Relaxed crystal structures

Rb2CaMgF6 (Fm-3m), relaxed in r2SCAN:
{"group": "Fm-3m", "cell": {"a": 8.48}, "sites": [["Rb", "8c", 0.25, 0.25, 0.25], ["Ca", "4a", 0, 0, 0], ["Mg", "4b", 0.5, 0.5, 0.5], ["F", "24e", 0.264, 0, 0]]}
